Relaxed structures: P63/mmc C(0001) on I4/mmm KAgO(110)

21 cells of C(0001) on 3 of KAgO(110), with [11-20] along [1-1-1]; the film is strained by +2.1% and +0.1% in the plane and +0.3% along its normal. The learned potential PET-MAD placed the film on the substrate, for up to three pairs of terminations. DFT then relaxed up to 6 Å on each side of the interface, with the rest of the substrate held and the rest of the film rigid, and the same atoms of each slab alone.

The strained slab of P63/mmc C(0001) alone (C168), relaxed in r2SCAN+rVV10:
168
Lattice="-2.7029 6.9104 0 -13.5145 -6.9104 0 0 0 24" pbc="T T F"
C -12.531 -6.229 6.756
C -12.315 -4.805 6.756
C -10.987 -4.255 6.756
C -13.433 -3.925 6.756
C -8.325 -3.159 6.756
C -10.771 -2.83 6.756
C -6.997 -2.609 6.756
C -13.216 -2.501 6.756
C -9.443 -2.28 6.756
C -11.888 -1.951 6.756
C -14.334 -1.622 6.756
C -4.335 -1.514 6.756
C -6.781 -1.185 6.756
C -3.007 -0.964 6.756
C -9.226 -0.856 6.756
C -5.453 -0.635 6.756
C -11.672 -0.527 6.756
C -7.898 -0.306 6.756
C -14.117 -0.198 6.756
C -10.344 0.023 6.756
C -0.345 0.131 6.756
C -12.789 0.353 6.756
C -2.791 0.46 6.756
C -5.236 0.789 6.756
C -1.463 1.011 6.756
C -7.682 1.118 6.756
C -3.908 1.34 6.756
C -10.127 1.447 6.756
C -6.354 1.669 6.756
C -12.572 1.777 6.756
C -8.799 1.998 6.756
C -11.244 2.327 6.756
C -1.246 2.435 6.756
C -3.692 2.764 6.756
C -6.137 3.093 6.756
C -2.364 3.314 6.756
C -8.582 3.422 6.756
C -4.809 3.643 6.756
C -7.255 3.972 6.756
C -2.147 4.738 6.756
C -4.593 5.067 6.756
C -3.264 5.618 6.756
C -11.159 -5.685 10.263
C -13.604 -5.356 10.263
C -12.277 -4.806 10.262
C -9.614 -3.711 10.263
C -12.06 -3.381 10.263
C -8.286 -3.16 10.262
C -14.506 -3.053 10.263
C -10.732 -2.832 10.262
C -13.178 -2.502 10.262
C -5.625 -2.065 10.263
C -8.07 -1.736 10.263
C -4.296 -1.515 10.262
C -10.515 -1.407 10.263
C -6.742 -1.186 10.262
C -12.961 -1.078 10.263
C -9.187 -0.857 10.262
C -15.406 -0.749 10.263
C -11.633 -0.528 10.262
C -1.635 -0.42 10.263
C -14.078 -0.199 10.262
C -4.08 -0.091 10.263
C -0.306 0.13 10.262
C -6.526 0.238 10.263
C -2.752 0.459 10.262
C -8.971 0.567 10.263
C -5.197 0.788 10.262
C -11.417 0.896 10.263
C -7.643 1.118 10.262
C -10.088 1.446 10.262
C -12.534 1.776 10.262
C -2.535 1.884 10.263
C -4.981 2.213 10.263
C -1.207 2.434 10.262
C -7.426 2.542 10.263
C -3.653 2.763 10.262
C -9.872 2.871 10.263
C -6.098 3.092 10.262
C -8.544 3.421 10.262
C -3.436 4.187 10.263
C -5.882 4.516 10.263
C -2.108 4.737 10.262
C -4.554 5.066 10.262
C -12.526 -6.212 13.73
C -12.309 -4.788 13.73
C -10.981 -4.238 13.73
C -13.427 -3.909 13.73
C -8.319 -3.143 13.73
C -10.765 -2.814 13.73
C -6.991 -2.593 13.73
C -13.21 -2.485 13.73
C -9.437 -2.264 13.73
C -11.882 -1.934 13.73
C -14.328 -1.605 13.73
C -4.329 -1.498 13.73
C -6.775 -1.169 13.73
C -3.001 -0.947 13.73
C -9.22 -0.84 13.73
C -5.447 -0.618 13.73
C -11.666 -0.51 13.73
C -7.892 -0.289 13.73
C -14.111 -0.181 13.73
C -10.338 0.04 13.73
C -0.339 0.148 13.73
C -12.783 0.369 13.73
C -2.785 0.477 13.73
C -5.23 0.806 13.73
C -1.457 1.027 13.73
C -7.676 1.135 13.73
C -3.902 1.356 13.73
C -10.121 1.464 13.73
C -6.348 1.685 13.73
C -12.567 1.793 13.73
C -8.793 2.014 13.73
C -11.239 2.343 13.73
C -1.24 2.451 13.73
C -3.686 2.78 13.73
C -6.131 3.109 13.73
C -2.358 3.331 13.73
C -8.577 3.438 13.73
C -4.803 3.66 13.73
C -7.249 3.989 13.73
C -2.141 4.755 13.73
C -4.587 5.084 13.73
C -3.258 5.634 13.73
C -11.176 -5.698 17.244
C -13.621 -5.369 17.244
C -12.293 -4.819 17.244
C -9.631 -3.724 17.244
C -12.077 -3.395 17.244
C -8.303 -3.173 17.244
C -14.522 -3.066 17.244
C -10.749 -2.844 17.244
C -13.194 -2.515 17.244
C -5.641 -2.078 17.244
C -8.087 -1.749 17.244
C -4.313 -1.528 17.244
C -10.532 -1.42 17.244
C -6.759 -1.199 17.244
C -12.978 -1.091 17.244
C -9.204 -0.87 17.244
C -15.423 -0.762 17.244
C -11.65 -0.541 17.244
C -1.651 -0.433 17.244
C -14.095 -0.212 17.244
C -4.097 -0.104 17.244
C -0.323 0.117 17.244
C -6.542 0.225 17.244
C -2.769 0.447 17.244
C -8.988 0.554 17.244
C -5.214 0.776 17.244
C -11.433 0.883 17.244
C -7.66 1.105 17.244
C -10.105 1.434 17.244
C -12.551 1.763 17.244
C -2.552 1.87 17.244
C -4.998 2.2 17.244
C -1.224 2.421 17.244
C -7.443 2.529 17.244
C -3.67 2.75 17.244
C -9.889 2.858 17.244
C -6.115 3.079 17.244
C -8.561 3.408 17.244
C -3.453 4.174 17.244
C -5.899 4.503 17.244
C -2.125 4.724 17.244
C -4.571 5.054 17.244
